Relaxed crystal structures

NaTaO3 (P4/mbm), relaxed in HSE06:
{"group": "P4/mbm", "cell": {"a": 5.491, "c": 3.948}, "sites": [["Na", "2c", 0, 0.5, 0.5], ["Ta", "2a", 0, 0, 0], ["O", "2b", 0, 0, 0.5], ["O", "4g", 0.2028, 0.7028, 0]]}

Sr2YTaO6 (I4/m), relaxed in HSE06:
{"group": "I4/m", "cell": {"a": 5.795, "c": 8.389}, "sites": [["Sr", "4d", 0, 0.5, 0.25], ["Y", "2a", 0, 0, 0], ["Ta", "2b", 0, 0, 0.5], ["O", "4e", 0, 0, 0.2633], ["O", "8h", 0.2039, 0.3269, 0]]}
